Relaxed surfaces of Ba4HfPd2O8 (I-4m2)

Miller indices refer to the conventional cell with roughly a = 4.1 Å, c = 29.4 Å. A slab's termination, or an adsorbate's site, needn't be the most stable one. Unless it was free, the lattice is the bulk crystal's, which may come from another functional.

A (001) slab (4 Ba, 1 Hf, 8 O and 2 Pd atoms), relaxed in r2SCAN:
15
Lattice="4.0881 0 0 0 4.0881 0 0 0 28.1172" pbc="T T F"
O 0 0 7.91
Ba 2.044 2.044 8.068
Pd 0 0 9.917
O 2.044 0 9.889
O 0 0 11.974
Ba 2.044 2.044 11.968
O 0 2.044 14.027
Hf 0 0 14.059
O 2.044 0 14.09
O 0 0 16.143
Ba 2.044 2.044 16.149
Pd 0 0 18.2
O 0 2.044 18.228
Ba 2.044 2.044 20.049
O 0 0 20.207

A (001) slab with CO added as an adsorbate (16 Ba, 1 C, 4 Hf, 33 O and 8 Pd atoms), relaxed in r2SCAN with the first 36 atoms held:
62
Lattice="8.1762 0 0 0 8.1762 0 0 0 28.1172" pbc="T T F"
O 0 0 6.66
O 4.088 0 6.66
O 0 4.088 6.66
O 4.088 4.088 6.66
Ba 2.044 2.044 6.818
Ba 6.132 2.044 6.818
Ba 2.044 6.132 6.818
Ba 6.132 6.132 6.818
O 2.044 0 8.639
O 6.132 0 8.639
O 2.044 4.088 8.639
O 6.132 4.088 8.639
Pd 0 0 8.667
Pd 4.088 0 8.667
Pd 0 4.088 8.667
Pd 4.088 4.088 8.667
O 0 0 10.724
O 4.088 0 10.724
Ba 2.044 2.044 10.718
Ba 6.132 2.044 10.718
O 0 4.088 10.724
O 4.088 4.088 10.724
Ba 2.044 6.132 10.718
Ba 6.132 6.132 10.718
Hf 0 0 12.809
O 2.044 0 12.84
Hf 4.088 0 12.809
O 6.132 0 12.84
O 0 2.044 12.777
O 4.088 2.044 12.777
Hf 0 4.088 12.809
O 2.044 4.088 12.84
Hf 4.088 4.088 12.809
O 6.132 4.088 12.84
O 0 6.132 12.777
O 4.088 6.132 12.777
O 4.087 0.037 14.902
O 8.156 0.013 14.901
Ba 2.031 2.048 14.895
Ba 6.123 2.035 14.91
O 0.024 4.052 14.91
O 4.069 4.071 14.884
Ba 2.061 6.132 14.905
Ba 6.15 6.138 14.899
Pd 4.023 0.024 16.95
Pd 4.061 4.12 16.945
O 4.398 6.167 16.92
Pd 8.108 4.07 16.957
O 0.365 6.106 16.992
Pd 8.126 8.143 16.983
O 7.731 2.017 17.139
O 3.681 2.068 17.073
Ba 1.835 1.866 18.909
Ba 5.737 2.085 18.926
O 4.121 4.18 18.937
Ba 2.158 6.126 18.911
O 7.596 4.13 18.977
Ba 6.011 6.314 18.959
O 8.154 8.094 18.988
O 3.945 8.171 18.983
C 8.03 4.139 20.243
O 1.086 4.045 20.445

A (001) slab with CO added as an adsorbate (16 Ba, 1 C, 4 Hf, 33 O and 8 Pd atoms), relaxed in r2SCAN with the first 36 atoms held:
62
Lattice="8.1762 0 0 0 8.1762 0 0 0 28.1172" pbc="T T F"
O 0 0 6.66
O 4.088 0 6.66
O 0 4.088 6.66
O 4.088 4.088 6.66
Ba 2.044 2.044 6.818
Ba 6.132 2.044 6.818
Ba 2.044 6.132 6.818
Ba 6.132 6.132 6.818
O 2.044 0 8.639
O 6.132 0 8.639
O 2.044 4.088 8.639
O 6.132 4.088 8.639
Pd 0 0 8.667
Pd 4.088 0 8.667
Pd 0 4.088 8.667
Pd 4.088 4.088 8.667
O 0 0 10.724
O 4.088 0 10.724
Ba 2.044 2.044 10.718
Ba 6.132 2.044 10.718
O 0 4.088 10.724
O 4.088 4.088 10.724
Ba 2.044 6.132 10.718
Ba 6.132 6.132 10.718
Hf 0 0 12.809
O 2.044 0 12.84
Hf 4.088 0 12.809
O 6.132 0 12.84
O 0 2.044 12.777
O 4.088 2.044 12.777
Hf 0 4.088 12.809
O 2.044 4.088 12.84
Hf 4.088 4.088 12.809
O 6.132 4.088 12.84
O 0 6.132 12.777
O 4.088 6.132 12.777
O 4.105 0.016 14.895
O 0.018 0.066 14.909
Ba 2.046 2.049 14.913
Ba 6.138 2.04 14.896
O 0.029 4.039 14.889
O 4.094 4.055 14.904
Ba 2.01 6.131 14.905
Ba 6.087 6.13 14.883
O 3.753 6.101 16.941
O 7.81 6.14 16.857
Pd 0.031 0.009 16.958
Pd 0.021 4.117 16.954
Pd 4.138 4.062 16.957
Pd 4.106 8.154 16.966
O 4.52 2.023 17.076
O 0.404 2.056 17.186
Ba 2.413 2.035 18.937
Ba 6.405 2.246 18.938
O 8.12 4.236 18.949
Ba 2.061 5.957 18.942
Ba 6.001 6.104 18.872
O 4.173 4.091 18.988
O 0.007 7.808 19.035
O 4.037 8.092 18.97
C 0.176 0.009 20.321
O 0.292 1.218 20.595

A (001) slab with CO added as an adsorbate (16 Ba, 1 C, 4 Hf, 33 O and 8 Pd atoms), relaxed in r2SCAN with the first 36 atoms held:
62
Lattice="8.1762 0 0 0 8.1762 0 0 0 28.1172" pbc="T T F"
O 0 0 6.66
O 4.088 0 6.66
O 0 4.088 6.66
O 4.088 4.088 6.66
Ba 2.044 2.044 6.818
Ba 6.132 2.044 6.818
Ba 2.044 6.132 6.818
Ba 6.132 6.132 6.818
O 2.044 0 8.639
O 6.132 0 8.639
O 2.044 4.088 8.639
O 6.132 4.088 8.639
Pd 0 0 8.667
Pd 4.088 0 8.667
Pd 0 4.088 8.667
Pd 4.088 4.088 8.667
O 0 0 10.724
O 4.088 0 10.724
Ba 2.044 2.044 10.718
Ba 6.132 2.044 10.718
O 0 4.088 10.724
O 4.088 4.088 10.724
Ba 2.044 6.132 10.718
Ba 6.132 6.132 10.718
Hf 0 0 12.809
O 2.044 0 12.84
Hf 4.088 0 12.809
O 6.132 0 12.84
O 0 2.044 12.777
O 4.088 2.044 12.777
Hf 0 4.088 12.809
O 2.044 4.088 12.84
Hf 4.088 4.088 12.809
O 6.132 4.088 12.84
O 0 6.132 12.777
O 4.088 6.132 12.777
Ba 2.014 2.05 14.897
Ba 6.074 2.052 14.877
O 0.022 4.149 14.889
O 4.097 4.109 14.899
Ba 2.05 6.125 14.924
Ba 6.129 6.123 14.909
O 0.051 8.119 14.925
O 4.097 8.146 14.883
O 7.801 2.045 16.834
Pd 8.165 0.023 16.934
O 3.758 2.035 16.922
Pd 0.028 4.077 16.961
Pd 4.115 4.078 16.955
Pd 4.117 8.161 16.951
O 4.496 6.114 17.076
O 0.369 6.153 17.205
Ba 5.922 2.061 18.846
O 4.112 0.032 18.942
Ba 2.012 2.084 18.903
O 7.782 0.144 18.966
O 8.167 3.94 18.951
O 4.113 4.025 18.983
Ba 6.377 5.953 18.988
Ba 2.447 6.09 18.96
C 0.489 7.963 19.982
O 8.154 7.187 20.81

A (001) slab (16 Ba, 4 Hf, 32 O and 8 Pd atoms), relaxed in r2SCAN with the first 36 atoms held:
60
Lattice="8.1762 0 0 0 8.1762 0 0 0 28.1172" pbc="T T F"
O 0 0 6.66
O 4.088 0 6.66
O 0 4.088 6.66
O 4.088 4.088 6.66
Ba 2.044 2.044 6.818
Ba 6.132 2.044 6.818
Ba 2.044 6.132 6.818
Ba 6.132 6.132 6.818
O 2.044 0 8.639
O 6.132 0 8.639
O 2.044 4.088 8.639
O 6.132 4.088 8.639
Pd 0 0 8.667
Pd 4.088 0 8.667
Pd 0 4.088 8.667
Pd 4.088 4.088 8.667
O 0 0 10.724
O 4.088 0 10.724
Ba 2.044 2.044 10.718
Ba 6.132 2.044 10.718
O 0 4.088 10.724
O 4.088 4.088 10.724
Ba 2.044 6.132 10.718
Ba 6.132 6.132 10.718
Hf 0 0 12.809
O 2.044 0 12.84
Hf 4.088 0 12.809
O 6.132 0 12.84
O 0 2.044 12.777
O 4.088 2.044 12.777
Hf 0 4.088 12.809
O 2.044 4.088 12.84
Hf 4.088 4.088 12.809
O 6.132 4.088 12.84
O 0 6.132 12.777
O 4.088 6.132 12.777
Ba 2.064 2.044 14.889
Ba 6.152 2.044 14.889
O 4.084 4.094 14.898
O 8.173 4.093 14.898
Ba 2.032 6.132 14.89
Ba 6.12 6.133 14.89
O 4.085 8.171 14.898
O 8.173 8.171 14.898
Pd 4.083 0.002 16.967
Pd 8.171 0 16.967
O 0.375 2.044 16.99
O 4.464 2.045 16.988
Pd 4.082 4.088 16.967
Pd 8.171 4.087 16.967
O 3.702 6.133 17.026
O 7.789 6.132 17.024
Ba 2.239 2.045 18.846
Ba 6.326 2.045 18.846
Ba 1.815 6.133 18.85
Ba 5.902 6.134 18.85
O 4.089 0.012 18.982
O 8.174 0.009 18.982
O 0 4.079 18.982
O 4.087 4.078 18.983

A (001) slab (16 Ba, 4 Hf, 32 O and 8 Pd atoms), relaxed in HSE06+D4 with the first 36 atoms held:
60
Lattice="8.1762 0 0 0 8.1762 0 0 0 28.1172" pbc="T T F"
O 0 0 6.66
O 4.088 0 6.66
O 0 4.088 6.66
O 4.088 4.088 6.66
Ba 2.044 2.044 6.818
Ba 6.132 2.044 6.818
Ba 2.044 6.132 6.818
Ba 6.132 6.132 6.818
O 2.044 0 8.639
O 6.132 0 8.639
O 2.044 4.088 8.639
O 6.132 4.088 8.639
Pd 0 0 8.667
Pd 4.088 0 8.667
Pd 0 4.088 8.667
Pd 4.088 4.088 8.667
O 0 0 10.724
O 4.088 0 10.724
Ba 2.044 2.044 10.718
Ba 6.132 2.044 10.718
O 0 4.088 10.724
O 4.088 4.088 10.724
Ba 2.044 6.132 10.718
Ba 6.132 6.132 10.718
Hf 0 0 12.809
O 2.044 0 12.84
Hf 4.088 0 12.809
O 6.132 0 12.84
O 0 2.044 12.777
O 4.088 2.044 12.777
Hf 0 4.088 12.809
O 2.044 4.088 12.84
Hf 4.088 4.088 12.809
O 6.132 4.088 12.84
O 0 6.132 12.777
O 4.088 6.132 12.777
Ba 2.054 2.044 14.857
Ba 6.142 2.044 14.857
O 4.08 4.095 14.881
O 8.169 4.095 14.881
Ba 2.049 6.132 14.86
Ba 6.137 6.132 14.86
O 4.081 8.169 14.881
O 8.169 8.17 14.881
Pd 0.006 0.003 16.924
Pd 4.092 0.001 16.924
O 0.364 2.045 16.941
O 4.452 2.043 16.939
Pd 0.004 4.087 16.924
Pd 4.094 4.085 16.924
O 3.727 6.131 16.984
O 7.813 6.133 16.982
Ba 2.253 2.044 18.779
Ba 6.34 2.047 18.779
Ba 1.779 6.135 18.786
Ba 5.867 6.132 18.786
O 0.037 0.019 18.916
O 4.118 0.016 18.916
O 0.03 4.074 18.916
O 4.127 4.068 18.916

A (001) slab with CO added as an adsorbate (16 Ba, 1 C, 4 Hf, 33 O and 8 Pd atoms), relaxed in HSE06+D4 with the first 36 atoms held:
62
Lattice="8.1762 0 0 0 8.1762 0 0 0 28.1172" pbc="T T F"
O 0 0 6.66
O 4.088 0 6.66
O 0 4.088 6.66
O 4.088 4.088 6.66
Ba 2.044 2.044 6.818
Ba 6.132 2.044 6.818
Ba 2.044 6.132 6.818
Ba 6.132 6.132 6.818
O 2.044 0 8.639
O 6.132 0 8.639
O 2.044 4.088 8.639
O 6.132 4.088 8.639
Pd 0 0 8.667
Pd 4.088 0 8.667
Pd 0 4.088 8.667
Pd 4.088 4.088 8.667
O 0 0 10.724
O 4.088 0 10.724
Ba 2.044 2.044 10.718
Ba 6.132 2.044 10.718
O 0 4.088 10.724
O 4.088 4.088 10.724
Ba 2.044 6.132 10.718
Ba 6.132 6.132 10.718
Hf 0 0 12.809
O 2.044 0 12.84
Hf 4.088 0 12.809
O 6.132 0 12.84
O 0 2.044 12.777
O 4.088 2.044 12.777
Hf 0 4.088 12.809
O 2.044 4.088 12.84
Hf 4.088 4.088 12.809
O 6.132 4.088 12.84
O 0 6.132 12.777
O 4.088 6.132 12.777
Ba 2.061 2.043 14.865
Ba 6.145 2.055 14.874
O 4.095 4.131 14.883
O 8.144 4.107 14.879
Ba 2.046 6.14 14.861
Ba 6.135 6.116 14.877
O 0.042 8.124 14.897
O 4.065 8.163 14.866
Pd 4.066 0.046 16.899
O 0.35 2.003 16.882
O 4.368 2.092 16.866
Pd 8.132 4.042 16.932
Pd 4.024 4.12 16.905
Pd 8.093 8.156 16.903
O 3.712 6.164 17.021
O 7.749 6.106 17.084
Ba 2.147 2.037 18.825
Ba 1.824 5.918 18.843
O 4.148 0.124 18.868
O 7.533 0.081 18.869
Ba 5.967 2.237 18.93
O 0.021 3.968 18.908
O 3.938 4.087 18.913
Ba 5.699 6.207 18.861
C 7.992 0.085 20.12
O 1.051 8.113 20.265

A (001) slab with CO added as an adsorbate (16 Ba, 1 C, 4 Hf, 33 O and 8 Pd atoms), relaxed in HSE06+D4 with the first 36 atoms held:
62
Lattice="8.1762 0 0 0 8.1762 0 0 0 28.1172" pbc="T T F"
O 0 0 6.66
O 4.088 0 6.66
O 0 4.088 6.66
O 4.088 4.088 6.66
Ba 2.044 2.044 6.818
Ba 6.132 2.044 6.818
Ba 2.044 6.132 6.818
Ba 6.132 6.132 6.818
O 2.044 0 8.639
O 6.132 0 8.639
O 2.044 4.088 8.639
O 6.132 4.088 8.639
Pd 0 0 8.667
Pd 4.088 0 8.667
Pd 0 4.088 8.667
Pd 4.088 4.088 8.667
O 0 0 10.724
O 4.088 0 10.724
Ba 2.044 2.044 10.718
Ba 6.132 2.044 10.718
O 0 4.088 10.724
O 4.088 4.088 10.724
Ba 2.044 6.132 10.718
Ba 6.132 6.132 10.718
Hf 0 0 12.809
O 2.044 0 12.84
Hf 4.088 0 12.809
O 6.132 0 12.84
O 0 2.044 12.777
O 4.088 2.044 12.777
Hf 0 4.088 12.809
O 2.044 4.088 12.84
Hf 4.088 4.088 12.809
O 6.132 4.088 12.84
O 0 6.132 12.777
O 4.088 6.132 12.777
Ba 6.073 2.054 14.844
Ba 2.015 2.048 14.865
O 0.031 4.149 14.872
O 4.102 4.116 14.883
Ba 2.031 6.123 14.897
Ba 6.112 6.123 14.88
O 0.064 8.114 14.908
O 4.107 8.15 14.867
O 7.794 2.027 16.775
Pd 4.095 0 16.907
Pd 8.124 0.011 16.885
O 3.768 2.051 16.874
Pd 4.102 4.091 16.911
Pd 8.171 4.06 16.913
O 4.461 6.126 17.025
O 0.336 6.142 17.141
Ba 2.012 2.121 18.837
Ba 5.897 2.061 18.776
O 4.048 0.065 18.878
O 7.691 0.111 18.88
O 8.086 3.9 18.88
O 4.089 4.033 18.917
Ba 6.39 5.908 18.926
Ba 2.475 6.136 18.907
C 0.47 7.983 19.808
O 0.089 7.15 20.649
